Relaxed surfaces of GeTi4N3 (R-3m)

Miller indices refer to the conventional cell with roughly a = 3.0 Å, c = 34.3 Å. A slab's termination, or an adsorbate's site, needn't be the most stable one. Unless it was free, the lattice is the bulk crystal's, which may come from another functional.

A (01-18) slab (5 Ge, 15 N and 20 Ti atoms), relaxed in r2SCAN:
40
Lattice="3.0054 0 0 0 13.3808 0 0 0 24.3458" pbc="T T F"
Ge 1.503 6.787 7.418
N 1.503 3.017 7.522
Ti 0 4.368 7.596
Ti 0 1.504 7.806
N 1.503 13.378 7.761
N 1.503 10.424 7.872
Ti 0 9.016 8.022
Ti 0 11.898 7.984
Ti 1.503 3.034 9.685
N 0 1.596 9.799
Ti 1.503 0.118 9.924
Ge 0 5.307 10.013
Ti 1.503 10.442 10.04
N 0 11.982 9.97
N 0 8.977 10.092
Ti 1.503 7.575 10.227
Ti 0 1.603 11.839
N 1.503 0.23 12.046
Ti 0 12.119 12.113
Ge 1.503 3.931 12.173
Ti 0 9.123 12.233
N 1.503 10.621 12.173
N 1.503 7.632 12.3
Ti 0 6.258 12.507
Ti 1.503 0.286 14.119
Ge 0 2.554 14.333
Ti 1.503 10.8 14.305
N 0 12.265 14.254
Ti 1.503 7.744 14.422
N 0 9.26 14.376
N 0 6.265 14.546
Ti 1.503 4.827 14.661
Ti 0 12.226 16.324
Ti 0 9.344 16.362
Ti 0 6.357 16.54
N 1.503 10.818 16.473
N 1.503 7.864 16.585
Ti 0 3.493 16.75
N 1.503 4.845 16.824
Ge 1.503 1.075 16.928

A (0 1 -1 11) slab (12 Ge, 36 N and 48 Ti atoms), relaxed in r2SCAN:
96
Lattice="3.0054 0 0 0 29.7959 0 0 0 26.6917" pbc="T T F"
Ge 0 0.268 7.14
Ti 1.503 2.415 8.097
N 0 3.81 8.109
Ti 0 17.248 8.149
N 1.503 18.591 8.072
Ti 0 20.058 8.412
N 1.503 21.532 8.373
Ti 1.503 5.242 8.457
N 0 6.723 8.454
N 1.503 24.519 8.522
Ti 0 22.994 8.626
Ti 1.503 8.184 8.732
N 0 9.714 8.66
Ti 0 25.829 8.762
Ti 1.503 11.037 8.901
Ge 0 13.41 8.977
Ge 1.503 28.265 8.961
Ti 0 0.576 9.947
Ti 1.503 15.396 9.953
N 1.503 2.022 10.076
N 0 16.861 10.097
Ti 0 3.48 10.277
Ti 1.503 18.338 10.262
N 1.503 5.006 10.429
N 0 19.865 10.394
Ti 1.503 21.352 10.55
Ti 0 6.51 10.625
N 0 22.844 10.613
N 1.503 7.983 10.724
Ti 1.503 24.298 10.684
Ti 0 9.416 10.802
Ge 0 26.552 11.251
Ge 1.503 11.595 11.434
Ti 1.503 28.7 11.93
N 0 0.302 12.022
Ti 0 13.759 11.99
N 1.503 15.175 12.039
Ti 1.503 1.785 12.166
Ti 0 16.658 12.17
N 0 3.29 12.391
N 1.503 18.166 12.379
Ti 1.503 4.794 12.537
Ti 0 19.677 12.491
Ti 0 22.562 12.636
N 0 6.275 12.723
N 1.503 21.162 12.655
Ti 1.503 7.681 12.752
Ge 1.503 24.784 13.285
Ge 0 9.906 13.407
Ti 0 27.009 13.94
N 0 13.529 14.037
N 1.503 28.415 13.969
Ti 1.503 12.129 14.055
Ti 0 0.101 14.155
Ti 1.503 15.013 14.2
N 1.503 1.604 14.301
N 0 16.524 14.312
Ti 0 3.109 14.525
Ti 1.503 18.032 14.522
N 1.503 4.593 14.669
N 0 19.516 14.653
Ti 1.503 20.931 14.702
Ti 0 5.991 14.761
Ge 0 23.096 15.258
Ge 1.503 8.138 15.441
Ti 1.503 25.274 15.889
Ti 0 10.393 16.007
N 0 26.707 15.967
N 1.503 11.846 16.079
Ti 0 13.338 16.142
Ti 1.503 28.181 16.067
N 1.503 14.825 16.298
N 0 29.685 16.262
Ti 1.503 1.414 16.415
Ti 0 16.352 16.43
N 0 2.872 16.616
N 1.503 17.829 16.595
Ti 1.503 4.318 16.745
Ti 0 19.294 16.739
Ge 0 6.425 17.731
Ge 1.503 21.281 17.715
Ti 0 23.653 17.79
Ti 1.503 8.861 17.93
N 1.503 24.976 18.032
Ti 0 26.507 17.96
Ti 1.503 11.696 18.065
N 0 10.172 18.17
N 1.503 27.968 18.238
Ti 0 29.448 18.234
N 0 13.158 18.318
Ti 1.503 14.632 18.28
Ti 1.503 17.442 18.542
N 1.503 1.085 18.583
Ti 0 2.479 18.594
N 0 16.099 18.62
Ge 1.503 4.626 19.551

A (0 1 -1 11) slab (6 Ge, 18 N and 24 Ti atoms), relaxed in r2SCAN with the first 16 atoms held:
48
Lattice="3.0054 0 0 1.5027 14.898 0 0 0 25.9819" pbc="T T F"
Ge 1.503 11.563 11.347
N 3.005 0.284 12.107
Ti 3.005 13.769 12.057
Ti 1.503 1.768 12.214
N 3.005 3.281 12.347
Ti 1.503 4.794 12.479
N 3.005 6.277 12.586
Ti 1.503 7.691 12.636
Ge 3.005 9.896 13.346
Ti 1.503 12.101 14.056
N 3.005 13.515 14.105
Ti 3.005 0.101 14.213
N 1.503 1.614 14.345
Ti 3.005 3.126 14.477
N 1.503 4.61 14.585
Ti 3.005 6.024 14.635
Ge 3.005 0.132 7.205
Ti 1.503 2.298 8.108
N 3.005 3.695 8.076
Ti 1.503 5.138 8.382
N 3.005 6.622 8.356
N 3.005 9.61 8.53
Ti 1.503 8.093 8.614
Ti 1.503 10.922 8.796
Ge 3.005 13.314 9.059
Ti 3.005 0.512 10.023
N 1.503 1.956 10.104
Ti 3.005 3.415 10.249
N 1.503 4.951 10.356
Ti 3.005 6.457 10.523
N 1.503 7.937 10.607
Ti 3.005 9.383 10.687
Ge 1.503 8.161 15.325
Ti 3.005 10.373 15.983
N 1.503 11.825 16.078
Ti 3.005 13.314 16.172
N 1.503 14.808 16.323
Ti 1.503 1.451 16.441
N 3.005 2.935 16.573
Ti 1.503 4.397 16.688
Ge 3.005 6.411 17.66
Ti 1.503 8.8 17.87
N 3.005 10.12 18.134
Ti 1.503 11.654 18.063
N 3.005 13.128 18.334
Ti 1.503 14.617 18.303
Ti 3.005 2.544 18.529
N 1.503 1.194 18.626

A (0 1 -1 14) slab (6 Ge, 18 N and 24 Ti atoms), relaxed in r2SCAN with the first 21 atoms held:
48
Lattice="3.0054 0 0 0 16.6854 0 0 0 26.2227" pbc="T T F"
N 1.503 4.553 10.919
Ge 0 12.896 10.919
Ti 0 6.039 11.231
N 1.503 7.499 11.516
Ti 0 8.897 11.735
Ti 1.503 15 11.888
N 0 16.398 12.106
Ti 1.503 1.173 12.391
N 0 2.659 12.704
Ge 1.503 11.001 12.704
Ti 1.503 4.145 13.016
N 0 5.605 13.301
Ti 1.503 7.002 13.519
Ti 0 13.106 13.672
N 1.503 14.503 13.891
Ti 0 15.963 14.176
N 1.503 0.764 14.488
Ge 0 9.107 14.488
Ti 0 2.25 14.8
N 1.503 3.71 15.085
Ti 0 5.108 15.304
Ge 0 0.096 7.374
Ti 1.503 2.184 8.379
N 0 3.576 8.506
Ge 1.503 14.877 8.803
Ti 1.503 4.973 8.973
N 0 6.45 9.109
Ti 1.503 7.883 9.539
N 0 9.4 9.65
Ti 0 0.227 10.111
Ti 1.503 10.68 10.098
N 1.503 1.629 10.327
Ti 0 3.058 10.637
Ti 1.503 11.172 15.4
N 0 12.591 15.653
Ti 1.503 14.049 15.915
N 0 15.519 16.26
Ge 1.503 6.999 16.534
Ti 1.503 0.366 16.552
N 0 1.82 16.856
Ti 1.503 3.2 17.104
Ti 0 9.361 17.072
N 1.503 10.645 17.49
Ti 0 12.177 17.608
N 1.503 13.61 18.051
Ti 0 15.08 18.187
N 1.503 16.508 18.667
Ti 0 1.18 18.773

A (0 1 -1 14) slab (6 Ge, 18 N and 24 Ti atoms), relaxed in r2SCAN with the first 18 atoms held:
48
Lattice="3.0054 0 0 0 16.6854 0 0 0 25.2539" pbc="T T F"
Ti 1.503 16.109 10.766
Ti 0 5.527 10.919
N 1.503 6.925 11.138
Ti 0 8.385 11.422
Ge 0 1.528 11.735
N 1.503 9.871 11.735
Ti 0 11.357 12.047
N 1.503 12.817 12.332
Ti 0 14.215 12.55
Ti 1.503 3.633 12.704
N 0 5.03 12.922
Ti 1.503 6.49 13.207
N 0 7.976 13.519
Ge 1.503 16.319 13.519
Ti 1.503 9.462 13.832
N 0 10.922 14.116
Ti 1.503 12.32 14.335
Ti 0 1.738 14.488
Ti 0 9.408 7.465
N 1.503 10.76 7.534
Ge 0 5.462 7.965
Ti 0 12.192 8.015
N 1.503 13.654 8.149
Ti 0 15.086 8.583
N 1.503 16.603 8.675
Ti 0 1.198 9.113
Ti 1.503 7.419 9.132
N 0 8.833 9.376
Ge 1.503 3.53 9.718
Ti 1.503 10.274 9.677
N 0 11.78 9.964
Ti 1.503 13.235 10.289
N 0 14.691 10.558
N 1.503 3.156 14.696
Ti 0 4.612 14.965
N 1.503 6.067 15.29
Ge 0 14.317 15.536
Ti 0 7.574 15.577
N 1.503 9.014 15.878
Ti 0 10.428 16.122
Ti 1.503 16.649 16.141
N 0 1.244 16.579
Ti 1.503 2.761 16.671
N 0 4.193 17.105
Ti 1.503 5.655 17.239
Ge 1.503 12.385 17.289
N 0 7.087 17.72
Ti 1.503 8.439 17.789

A (0001) slab (1 Ge, 3 N and 4 Ti atoms), relaxed in r2SCAN with the first 3 atoms held:
8
Lattice="3.0054 0 0 -1.5027 2.6027 0 0 0 23.9919" pbc="T T F"
N 0 1.735 10.615
Ti 0 0 11.824
N 1.503 0.868 13.07
Ge 0 0 7.226
Ti 1.503 0.868 9.488
Ti 0 1.735 14.325
N 0 0 15.533
Ti 1.503 0.868 16.642

A (0 1 -1 17) slab (7 Ge, 21 N and 28 Ti atoms), relaxed in r2SCAN with the first 24 atoms held:
56
Lattice="3.0054 0 0 1.5027 18.6655 0 0 0 27.8912" pbc="T T F"
Ti 3.005 16.554 11.706
Ti 3.005 5.641 11.791
Ge 3.005 12.496 12.136
N 1.503 17.925 12.057
N 1.503 7.067 12.214
Ti 1.503 0.685 12.48
Ti 3.005 8.437 12.565
N 3.005 2.135 12.933
Ti 1.503 14.498 13.301
Ti 1.503 3.584 13.386
Ge 1.503 10.439 13.731
N 3.005 15.868 13.652
N 3.005 5.01 13.809
Ti 1.503 17.294 14.075
Ti 1.503 6.381 14.16
N 1.503 0.078 14.528
Ti 3.005 12.441 14.896
Ti 3.005 1.528 14.982
N 1.503 13.812 15.248
Ge 3.005 8.383 15.326
N 1.503 2.954 15.404
Ti 3.005 15.238 15.671
Ti 3.005 4.324 15.756
N 1.503 16.687 16.124
Ge 3.005 0.056 7.4
Ti 1.503 2.071 8.586
Ge 3.005 16.69 8.694
N 3.005 3.446 8.838
Ti 1.503 4.798 9.436
N 3.005 6.253 9.715
Ti 1.503 18.635 10.135
Ti 1.503 7.634 10.281
Ge 1.503 14.54 10.418
N 1.503 1.346 10.473
N 3.005 9.13 10.534
Ti 3.005 2.741 10.915
Ti 1.503 10.361 11.105
N 1.503 4.206 11.338
Ti 1.503 10.351 16.428
Ti 3.005 18.142 16.584
N 3.005 11.737 16.818
N 3.005 0.913 17.016
Ge 1.503 6.079 17.165
Ti 1.503 13.163 17.22
Ti 1.503 2.28 17.364
N 3.005 14.585 17.701
Ti 3.005 8.38 17.919
Ti 1.503 16.075 18.141
N 1.503 9.618 18.457
N 3.005 17.494 18.593
Ti 3.005 11.132 18.723
Ti 3.005 0.182 18.944
N 1.503 12.511 19.3
Ti 3.005 13.96 19.581
N 1.503 15.332 20.199
Ti 3.005 16.662 20.436

A (0 1 -1 20) slab (8 Ge, 24 N and 32 Ti atoms), relaxed in r2SCAN with the first 28 atoms held:
64
Lattice="3.0054 0 0 0 20.7834 0 0 0 27.8275" pbc="T T F"
Ti 1.503 0.961 11.648
N 1.503 7.273 11.765
Ge 1.503 17.664 11.765
Ti 1.503 13.585 11.882
N 0 2.3 12.103
Ti 0 8.683 12.328
Ti 1.503 3.689 12.634
N 1.503 10.072 12.859
Ti 0 19.571 13.081
N 0 5.1 13.197
Ge 0 15.491 13.197
Ti 0 11.412 13.314
N 1.503 0.127 13.536
Ti 1.503 6.51 13.76
Ti 0 1.516 14.067
N 0 7.899 14.292
Ti 1.503 17.398 14.513
N 1.503 2.927 14.63
Ge 1.503 13.318 14.63
Ti 1.503 9.239 14.747
N 0 18.737 14.969
Ti 0 4.337 15.193
Ti 1.503 20.127 15.5
N 1.503 5.727 15.724
Ti 0 15.225 15.946
N 0 0.754 16.063
Ge 0 11.146 16.063
Ti 0 7.066 16.18
Ge 0 3.39 7.46
Ti 0 7.565 7.466
N 1.503 8.875 7.78
Ti 0 10.204 8.5
Ge 1.503 1.289 8.73
Ti 1.503 5.288 8.762
N 1.503 11.619 8.88
N 0 6.655 9.238
Ti 0 12.953 9.549
Ti 1.503 8.021 9.801
N 1.503 14.428 9.904
Ti 0 3.137 10.239
Ge 0 19.848 10.172
N 0 9.458 10.344
Ti 0 15.611 10.565
N 1.503 4.494 10.658
Ti 1.503 10.837 10.92
Ti 0 5.872 11.185
N 0 12.229 11.425
N 1.503 16.578 16.403
Ti 1.503 2.175 16.635
Ti 0 17.966 16.901
N 0 3.576 17.176
Ti 1.503 13.196 17.264
N 1.503 19.35 17.484
Ti 1.503 4.918 17.613
Ge 1.503 8.794 17.646
N 0 14.377 17.922
Ti 0 0.015 18.032
Ti 1.503 15.856 18.278
N 1.503 1.394 18.59
N 0 17.186 18.943
Ti 0 2.714 19.049
Ti 1.503 18.6 19.32
N 0 19.921 20.037
Ti 1.503 0.443 20.371

A (01-15) slab (10 Ge, 30 N and 40 Ti atoms), relaxed in r2SCAN:
80
Lattice="3.0054 0 0 0 24.4697 0 0 0 26.8682" pbc="T T F"
Ge 0 24.339 7.405
Ti 0 9.81 7.58
Ti 1.503 22.041 7.572
N 1.503 8.577 7.828
N 0 20.75 7.784
Ti 0 7.184 8.447
Ti 1.503 19.374 8.397
N 1.503 5.758 8.644
N 0 17.934 8.618
Ti 0 4.387 9.116
Ti 1.503 16.562 9.116
N 1.503 2.918 9.238
N 0 15.106 9.242
Ge 0 11.591 9.359
Ti 0 1.604 9.553
Ti 1.503 13.803 9.648
Ge 1.503 23.724 9.581
Ti 0 21.314 9.915
Ti 1.503 9.183 9.951
N 1.503 19.914 10.315
N 0 7.742 10.359
Ti 0 18.492 10.734
Ti 1.503 6.296 10.757
N 0 4.808 11.053
N 1.503 17.006 11.052
Ti 1.503 3.287 11.383
Ti 0 15.501 11.39
N 0 1.857 11.655
N 1.503 14.049 11.679
Ti 1.503 0.505 12.004
Ti 0 12.666 12.034
Ge 0 22.622 12.216
Ge 1.503 10.369 12.306
Ti 1.503 20.3 12.318
Ti 0 8.082 12.361
N 1.503 6.754 12.823
N 0 18.982 12.795
Ti 0 5.285 13.116
Ti 1.503 17.526 13.122
N 1.503 3.81 13.434
N 0 16.045 13.434
Ti 1.503 14.565 13.746
Ti 0 2.336 13.752
N 1.503 0.867 14.046
N 0 13.109 14.073
Ti 1.503 11.79 14.55
Ti 0 24.008 14.507
Ge 1.503 21.721 14.562
Ge 0 9.468 14.652
Ti 0 19.424 14.835
Ti 1.503 7.116 14.864
N 0 5.764 15.213
N 1.503 18.042 15.189
Ti 1.503 4.334 15.485
Ti 0 16.59 15.478
N 0 2.813 15.815
N 1.503 15.084 15.816
Ti 1.503 1.325 16.111
Ti 0 13.598 16.134
N 0 24.348 16.51
N 1.503 12.177 16.553
Ti 1.503 22.907 16.917
Ti 0 10.776 16.953
Ti 1.503 18.287 17.221
Ti 0 6.017 17.315
Ge 1.503 8.367 17.287
Ge 0 20.499 17.509
N 1.503 4.703 17.63
N 0 16.984 17.626
Ti 0 3.234 17.752
Ti 1.503 15.528 17.752
N 1.503 1.863 18.225
N 0 14.157 18.25
Ti 0 0.437 18.421
Ti 1.503 12.717 18.471
N 1.503 23.514 19.04
N 0 11.34 19.084
Ti 1.503 10.049 19.297
Ti 0 22.281 19.288
Ge 0 7.752 19.463
